Relaxed structures from a DFT study of CHCC adsorbed on Ni(111)

They can include metastable forms and reference structures, such as a clean host or a free molecule. Learned potentials proposed many of the starting structures, and made any amorphous part.

A slab (C3HNi64, net moment 38 μB), relaxed in rev-vdW-DF2 with the first 32 atoms held:
68
Lattice="9.8909 0 0 -4.9455 8.5658 0 0 0 22.5" pbc="T T F"
Ni 0 0 6
Ni 2.473 0 6
Ni 4.946 0 6
Ni 7.418 0 6
Ni -1.236 2.141 6
Ni 1.236 2.141 6
Ni 3.709 2.141 6
Ni 6.182 2.141 6
Ni -2.473 4.283 6
Ni 0 4.283 6
Ni 2.473 4.283 6
Ni 4.946 4.283 6
Ni -3.709 6.424 6
Ni -1.236 6.424 6
Ni 1.236 6.424 6
Ni 3.709 6.424 6
Ni 0 1.428 8.019
Ni 2.473 1.428 8.019
Ni 4.946 1.428 8.019
Ni 7.418 1.428 8.019
Ni -1.236 3.569 8.019
Ni 1.236 3.569 8.019
Ni 3.709 3.569 8.019
Ni 6.182 3.569 8.019
Ni -2.473 5.71 8.019
Ni 0 5.71 8.019
Ni 2.473 5.71 8.019
Ni 4.946 5.71 8.019
Ni -3.709 7.852 8.019
Ni -1.236 7.852 8.019
Ni 1.236 7.852 8.019
Ni 3.709 7.852 8.019
Ni 1.244 0.719 10.02
Ni 3.722 0.722 10.027
Ni -0.003 2.843 10.03
Ni 7.417 2.845 10.033
Ni 2.475 2.867 10.044
Ni -1.238 4.99 10.031
Ni 1.242 4.988 10.046
Ni 3.715 4.981 10.02
Ni -2.461 7.137 10.019
Ni 0.005 7.133 10.024
Ni 2.469 7.132 10.012
Ni 4.975 7.143 9.989
Ni 6.198 0.699 10.064
Ni 8.637 0.69 10.065
Ni 4.953 2.859 10.059
Ni 6.168 4.983 10.053
Ni 3.85 6.476 11.926
Ni 0.05 0.03 12.014
Ni 4.915 0.002 12.024
Ni 1.229 2.132 12.027
Ni 3.71 2.112 12.031
Ni 6.191 2.122 12.042
Ni 8.642 2.117 12.038
Ni -0.04 4.248 12.018
Ni 7.406 4.26 12.037
Ni -3.648 6.423 12.01
Ni -1.249 6.412 12.025
Ni -2.466 8.564 12.021
Ni 2.455 4.239 12.126
Ni 1.156 6.393 12.073
Ni 4.941 4.277 12.203
Ni 2.465 8.52 12.235
C 2.5 6.948 13.271
C 3.022 5.733 13.548
C 3.655 4.517 13.653
H 3.785 3.943 14.577

A slab (C3HNi64, net moment 37.9 μB), relaxed in rev-vdW-DF2 with the first 32 atoms held:
68
Lattice="9.8909 0 0 -4.9455 8.5658 0 0 0 22.5" pbc="T T F"
Ni 0 0 6
Ni 2.473 0 6
Ni 4.946 0 6
Ni 7.418 0 6
Ni -1.236 2.141 6
Ni 1.236 2.141 6
Ni 3.709 2.141 6
Ni 6.182 2.141 6
Ni -2.473 4.283 6
Ni 0 4.283 6
Ni 2.473 4.283 6
Ni 4.946 4.283 6
Ni -3.709 6.424 6
Ni -1.236 6.424 6
Ni 1.236 6.424 6
Ni 3.709 6.424 6
Ni 0 1.428 8.019
Ni 2.473 1.428 8.019
Ni 4.946 1.428 8.019
Ni 7.418 1.428 8.019
Ni -1.236 3.569 8.019
Ni 1.236 3.569 8.019
Ni 3.709 3.569 8.019
Ni 6.182 3.569 8.019
Ni -2.473 5.71 8.019
Ni 0 5.71 8.019
Ni 2.473 5.71 8.019
Ni 4.946 5.71 8.019
Ni -3.709 7.852 8.019
Ni -1.236 7.852 8.019
Ni 1.236 7.852 8.019
Ni 3.709 7.852 8.019
Ni 8.669 0.72 10.028
Ni 2.481 2.848 10.033
Ni 4.953 2.844 10.03
Ni 7.426 2.84 10.025
Ni -1.226 4.976 10.01
Ni 1.24 4.993 10.046
Ni 3.715 4.996 10.03
Ni 6.195 4.996 10.028
Ni 0.009 7.134 10.015
Ni 2.476 7.138 10.026
Ni 4.943 7.147 10.021
Ni -2.486 7.152 10.004
Ni 1.259 0.714 10.062
Ni 3.713 0.696 10.056
Ni 6.177 0.695 10.051
Ni 0.016 2.877 10.073
Ni -1.361 6.367 11.928
Ni 0.025 0.005 12.035
Ni 7.465 0.008 12.016
Ni -1.215 2.142 12.036
Ni 1.256 2.14 12.041
Ni 6.203 2.135 12.029
Ni 3.727 2.157 12.03
Ni 7.394 4.231 12.016
Ni 2.52 4.26 12.027
Ni 4.958 4.273 12.027
Ni 3.731 6.423 12.025
Ni 6.134 6.421 12.005
Ni 4.983 0.028 12.138
Ni 1.319 6.427 12.076
Ni 0.021 4.287 12.219
Ni -2.442 8.551 12.206
C -0.012 5.832 13.276
C -0.517 7.046 13.57
C -1.152 8.261 13.658
H 3.649 0.271 14.579
